Relaxed surfaces of Pd3GeSn2 (Pnma)

Miller indices refer to the conventional cell with roughly a = 6.0 Å, b = 11.3 Å, c = 6.5 Å. A slab's termination, or an adsorbate's site, needn't be the most stable one. Unless it was free, the lattice is the bulk crystal's, which may come from another functional.

A (031) slab with C added as an adsorbate (1 C, 12 Ge, 36 Pd and 24 Sn atoms), relaxed in RPBE with the first 46 atoms held:
73
Lattice="6.0914 0 0 0 23.019 0 0 0 23.3635" pbc="T T F"
Sn 4.932 5.526 6.001
Sn 4.205 17.036 6.001
Sn 4.143 1.843 6.061
Sn 4.994 13.352 6.061
Ge 4.109 9.537 6.262
Ge 5.028 21.046 6.262
Pd 3.113 7.282 7.054
Pd 5.99 7.984 7.081
Pd 6.052 10.995 7.057
Pd 6.024 18.792 7.054
Pd 3.147 19.493 7.081
Pd 3.085 22.505 7.057
Pd 6.056 0.215 7.243
Pd 3.081 11.724 7.243
Pd 0.023 3.277 7.251
Pd 3.023 14.787 7.251
Pd 3.163 4.002 7.54
Pd 5.974 15.511 7.54
Ge 1.882 1.724 7.929
Ge 1.163 13.234 7.929
Sn 1.147 5.725 8.096
Sn 1.899 17.234 8.096
Sn 1.813 9.481 8.317
Sn 1.233 20.991 8.317
Sn 4.44 7.721 9.346
Sn 4.697 19.23 9.346
Ge 4.962 4.007 9.381
Sn 4.798 11.347 9.417
Ge 4.175 15.516 9.381
Sn 4.34 22.856 9.417
Pd 0.083 1.802 9.976
Pd 2.963 13.311 9.976
Pd 3.169 2.271 10.148
Pd 5.969 13.781 10.148
Pd 3.07 5.488 10.177
Pd 6.067 16.998 10.177
Pd 0.024 6.022 10.687
Pd 0.123 9.238 10.715
Pd 3.022 17.531 10.687
Pd 2.923 20.748 10.715
Pd 3.129 9.708 10.888
Pd 6.008 21.217 10.888
Sn 1.752 0.163 11.447
Sn 1.294 11.672 11.447
Ge 1.916 7.503 11.483
Ge 1.13 19.013 11.483
Sn 1.394 3.789 11.521
Sn 1.634 15.321 11.543
Sn 4.283 13.589 12.432
Sn 4.864 2.017 12.547
Sn 4.201 5.792 12.778
Sn 5.006 17.287 12.779
Ge 4.919 9.779 12.937
Ge 4.223 21.274 12.937
Pd 0.124 7.536 13.335
Pd 2.945 18.988 13.321
Pd 3.06 8.232 13.614
Pd 3.085 11.36 13.576
Pd 6.082 19.722 13.629
Pd 0.042 22.791 13.622
Pd 3.01 0.502 13.805
Pd 2.946 3.524 13.775
Pd 0.065 4.218 13.81
Pd 6.04 12.048 13.833
Pd 3.079 15.753 13.791
Pd 0.201 14.925 13.869
Ge 1.071 1.964 14.606
C 1.249 13.337 14.565
Sn 1.154 9.75 14.778
Sn 1.964 21.161 14.792
Sn 1.88 5.974 14.867
Sn 1.207 17.449 14.887
Ge 3.023 13.534 15.254

A (031) slab with C added as an adsorbate (1 C, 12 Ge, 36 Pd and 24 Sn atoms), relaxed in RPBE with the first 46 atoms held:
73
Lattice="6.0914 0 0 0 23.019 0 0 0 23.3635" pbc="T T F"
Sn 4.932 5.526 6.001
Sn 4.205 17.036 6.001
Sn 4.143 1.843 6.061
Sn 4.994 13.352 6.061
Ge 4.109 9.537 6.262
Ge 5.028 21.046 6.262
Pd 3.113 7.282 7.054
Pd 5.99 7.984 7.081
Pd 6.052 10.995 7.057
Pd 6.024 18.792 7.054
Pd 3.147 19.493 7.081
Pd 3.085 22.505 7.057
Pd 6.056 0.215 7.243
Pd 3.081 11.724 7.243
Pd 0.023 3.277 7.251
Pd 3.023 14.787 7.251
Pd 3.163 4.002 7.54
Pd 5.974 15.511 7.54
Ge 1.882 1.724 7.929
Ge 1.163 13.234 7.929
Sn 1.147 5.725 8.096
Sn 1.899 17.234 8.096
Sn 1.813 9.481 8.317
Sn 1.233 20.991 8.317
Sn 4.44 7.721 9.346
Sn 4.697 19.23 9.346
Ge 4.962 4.007 9.381
Sn 4.798 11.347 9.417
Ge 4.175 15.516 9.381
Sn 4.34 22.856 9.417
Pd 0.083 1.802 9.976
Pd 2.963 13.311 9.976
Pd 3.169 2.271 10.148
Pd 5.969 13.781 10.148
Pd 3.07 5.488 10.177
Pd 6.067 16.998 10.177
Pd 0.024 6.022 10.687
Pd 0.123 9.238 10.715
Pd 3.022 17.531 10.687
Pd 2.923 20.748 10.715
Pd 3.129 9.708 10.888
Pd 6.008 21.217 10.888
Sn 1.752 0.163 11.447
Sn 1.294 11.672 11.447
Ge 1.916 7.503 11.483
Ge 1.13 19.013 11.483
Sn 1.414 3.797 11.548
Sn 1.65 15.301 11.528
Sn 4.863 1.999 12.472
Sn 4.272 13.506 12.538
Sn 4.185 5.743 12.792
Sn 4.917 17.299 12.795
Ge 4.928 9.756 12.935
Ge 4.177 21.229 12.933
Pd 0.122 7.464 13.332
Pd 2.9 19.06 13.35
Pd 6.06 22.785 13.529
Pd 3.08 8.194 13.619
Pd 3.009 11.266 13.619
Pd 0.005 19.716 13.619
Pd 3.119 0.395 13.802
Pd 2.961 3.459 13.803
Pd 0.034 4.139 13.846
Pd 0.032 11.982 13.808
Pd 0.092 15.003 13.772
Pd 2.983 15.694 13.82
Ge 1.965 13.45 14.613
Sn 1.107 9.635 14.807
Sn 1.871 5.956 14.889
Sn 1.142 17.434 14.857
C 1.4 0.21 14.955
Ge 1.101 2.095 14.973
Sn 1.866 21.09 15.294

A (031) slab (12 Ge, 36 Pd and 24 Sn atoms), relaxed in RPBE with the first 46 atoms held:
72
Lattice="6.0914 0 0 0 23.019 0 0 0 23.3635" pbc="T T F"
Sn 4.932 5.526 6.001
Sn 4.205 17.036 6.001
Sn 4.143 1.843 6.061
Sn 4.994 13.352 6.061
Ge 4.109 9.537 6.262
Ge 5.028 21.046 6.262
Pd 3.113 7.282 7.054
Pd 5.99 7.984 7.081
Pd 6.052 10.995 7.057
Pd 6.024 18.792 7.054
Pd 3.147 19.493 7.081
Pd 3.085 22.505 7.057
Pd 6.056 0.215 7.243
Pd 3.081 11.724 7.243
Pd 0.023 3.277 7.251
Pd 3.023 14.787 7.251
Pd 3.163 4.002 7.54
Pd 5.974 15.511 7.54
Ge 1.882 1.724 7.929
Ge 1.163 13.234 7.929
Sn 1.147 5.725 8.096
Sn 1.899 17.234 8.096
Sn 1.813 9.481 8.317
Sn 1.233 20.991 8.317
Sn 4.44 7.721 9.346
Sn 4.697 19.23 9.346
Ge 4.962 4.007 9.381
Sn 4.798 11.347 9.417
Ge 4.175 15.516 9.381
Sn 4.34 22.856 9.417
Pd 0.083 1.802 9.976
Pd 2.963 13.311 9.976
Pd 3.169 2.271 10.148
Pd 5.969 13.781 10.148
Pd 3.07 5.488 10.177
Pd 6.067 16.998 10.177
Pd 0.024 6.022 10.687
Pd 0.123 9.238 10.715
Pd 3.022 17.531 10.687
Pd 2.923 20.748 10.715
Pd 3.129 9.708 10.888
Pd 6.008 21.217 10.888
Sn 1.752 0.163 11.447
Sn 1.294 11.672 11.447
Ge 1.916 7.503 11.483
Ge 1.13 19.013 11.483
Sn 1.392 3.788 11.512
Sn 1.659 15.296 11.508
Sn 4.863 2.026 12.542
Sn 4.287 13.537 12.542
Sn 4.193 5.787 12.762
Sn 4.956 17.301 12.758
Ge 4.931 9.789 12.933
Ge 4.215 21.296 12.932
Pd 0.12 7.507 13.324
Pd 2.933 19.017 13.321
Pd 3.075 8.232 13.61
Pd 3.019 11.298 13.619
Pd 6.072 19.743 13.614
Pd 0.038 22.805 13.623
Pd 3.01 0.516 13.803
Pd 2.945 3.526 13.77
Pd 0.068 4.231 13.802
Pd 0.051 12.029 13.809
Pd 0.115 15.039 13.769
Pd 2.99 15.747 13.793
Ge 1.066 1.976 14.598
Ge 1.998 13.492 14.595
Sn 1.103 9.668 14.79
Sn 1.957 21.177 14.795
Sn 1.892 5.981 14.859
Sn 1.167 17.491 14.858

A (031) slab with CH3 added as an adsorbate (1 C, 12 Ge, 3 H, 36 Pd and 24 Sn atoms), relaxed in RPBE with the first 46 atoms held:
76
Lattice="6.0914 0 0 0 23.019 0 0 0 23.3635" pbc="T T F"
Sn 4.932 5.526 6.001
Sn 4.205 17.036 6.001
Sn 4.143 1.843 6.061
Sn 4.994 13.352 6.061
Ge 4.109 9.537 6.262
Ge 5.028 21.046 6.262
Pd 3.113 7.282 7.054
Pd 5.99 7.984 7.081
Pd 6.052 10.995 7.057
Pd 6.024 18.792 7.054
Pd 3.147 19.493 7.081
Pd 3.085 22.505 7.057
Pd 6.056 0.215 7.243
Pd 3.081 11.724 7.243
Pd 0.023 3.277 7.251
Pd 3.023 14.787 7.251
Pd 3.163 4.002 7.54
Pd 5.974 15.511 7.54
Ge 1.882 1.724 7.929
Ge 1.163 13.234 7.929
Sn 1.147 5.725 8.096
Sn 1.899 17.234 8.096
Sn 1.813 9.481 8.317
Sn 1.233 20.991 8.317
Sn 4.44 7.721 9.346
Sn 4.697 19.23 9.346
Ge 4.962 4.007 9.381
Sn 4.798 11.347 9.417
Ge 4.175 15.516 9.381
Sn 4.34 22.856 9.417
Pd 0.083 1.802 9.976
Pd 2.963 13.311 9.976
Pd 3.169 2.271 10.148
Pd 5.969 13.781 10.148
Pd 3.07 5.488 10.177
Pd 6.067 16.998 10.177
Pd 0.024 6.022 10.687
Pd 0.123 9.238 10.715
Pd 3.022 17.531 10.687
Pd 2.923 20.748 10.715
Pd 3.129 9.708 10.888
Pd 6.008 21.217 10.888
Sn 1.752 0.163 11.447
Sn 1.294 11.672 11.447
Ge 1.916 7.503 11.483
Ge 1.13 19.013 11.483
Sn 1.392 3.805 11.478
Sn 1.653 15.298 11.518
Sn 4.275 13.537 12.547
Sn 4.847 2.037 12.557
Sn 4.174 5.796 12.766
Sn 4.942 17.293 12.765
Ge 4.922 9.787 12.932
Ge 4.201 21.302 12.936
Pd 0.112 7.506 13.319
Pd 2.928 19.022 13.325
Pd 3.065 8.234 13.618
Pd 3.008 11.294 13.623
Pd 6.059 19.745 13.611
Pd 0.033 22.818 13.598
Pd 0.068 4.241 13.749
Pd 3.001 0.503 13.818
Pd 2.919 3.541 13.772
Pd 0.039 12.027 13.806
Pd 0.101 15.036 13.777
Pd 2.975 15.742 13.81
Ge 1.075 1.982 14.619
Ge 1.982 13.485 14.606
Sn 1.091 9.667 14.796
Sn 1.935 21.179 14.795
Sn 1.876 5.984 14.863
Sn 1.155 17.497 14.862
C 0.605 1.973 16.584
H 5.607 2.023 16.699
H 0.981 1.048 17.038
H 1.068 2.843 17.066

A (031) slab with CH3 added as an adsorbate (1 C, 12 Ge, 3 H, 36 Pd and 24 Sn atoms), relaxed in RPBE with the first 46 atoms held:
76
Lattice="6.0914 0 0 0 23.019 0 0 0 23.3635" pbc="T T F"
Sn 4.932 5.526 6.001
Sn 4.205 17.036 6.001
Sn 4.143 1.843 6.061
Sn 4.994 13.352 6.061
Ge 4.109 9.537 6.262
Ge 5.028 21.046 6.262
Pd 3.113 7.282 7.054
Pd 5.99 7.984 7.081
Pd 6.052 10.995 7.057
Pd 6.024 18.792 7.054
Pd 3.147 19.493 7.081
Pd 3.085 22.505 7.057
Pd 6.056 0.215 7.243
Pd 3.081 11.724 7.243
Pd 0.023 3.277 7.251
Pd 3.023 14.787 7.251
Pd 3.163 4.002 7.54
Pd 5.974 15.511 7.54
Ge 1.882 1.724 7.929
Ge 1.163 13.234 7.929
Sn 1.147 5.725 8.096
Sn 1.899 17.234 8.096
Sn 1.813 9.481 8.317
Sn 1.233 20.991 8.317
Sn 4.44 7.721 9.346
Sn 4.697 19.23 9.346
Ge 4.962 4.007 9.381
Sn 4.798 11.347 9.417
Ge 4.175 15.516 9.381
Sn 4.34 22.856 9.417
Pd 0.083 1.802 9.976
Pd 2.963 13.311 9.976
Pd 3.169 2.271 10.148
Pd 5.969 13.781 10.148
Pd 3.07 5.488 10.177
Pd 6.067 16.998 10.177
Pd 0.024 6.022 10.687
Pd 0.123 9.238 10.715
Pd 3.022 17.531 10.687
Pd 2.923 20.748 10.715
Pd 3.129 9.708 10.888
Pd 6.008 21.217 10.888
Sn 1.752 0.163 11.447
Sn 1.294 11.672 11.447
Ge 1.916 7.503 11.483
Ge 1.13 19.013 11.483
Sn 1.397 3.793 11.516
Sn 1.654 15.297 11.521
Sn 4.862 2.025 12.546
Sn 4.262 13.498 12.561
Sn 4.189 5.794 12.773
Sn 4.937 17.28 12.769
Ge 4.213 21.29 12.934
Ge 4.933 9.764 12.963
Pd 0.121 7.501 13.341
Pd 2.926 19.011 13.325
Pd 3.063 8.212 13.638
Pd 6.067 19.728 13.614
Pd 0.035 22.8 13.623
Pd 2.991 11.272 13.656
Pd 3.008 0.51 13.806
Pd 2.947 3.524 13.772
Pd 0.068 4.228 13.801
Pd 0.036 11.987 13.804
Pd 0.094 15.013 13.768
Pd 2.981 15.714 13.816
Ge 1.066 1.977 14.594
Ge 1.967 13.454 14.597
Sn 1.947 21.172 14.791
Sn 1.889 5.973 14.893
Sn 1.113 9.634 14.853
Sn 1.157 17.47 14.853
C 0.617 9.609 17.01
H 5.619 9.602 17.125
H 1.047 8.711 17.471
H 1.036 10.508 17.476
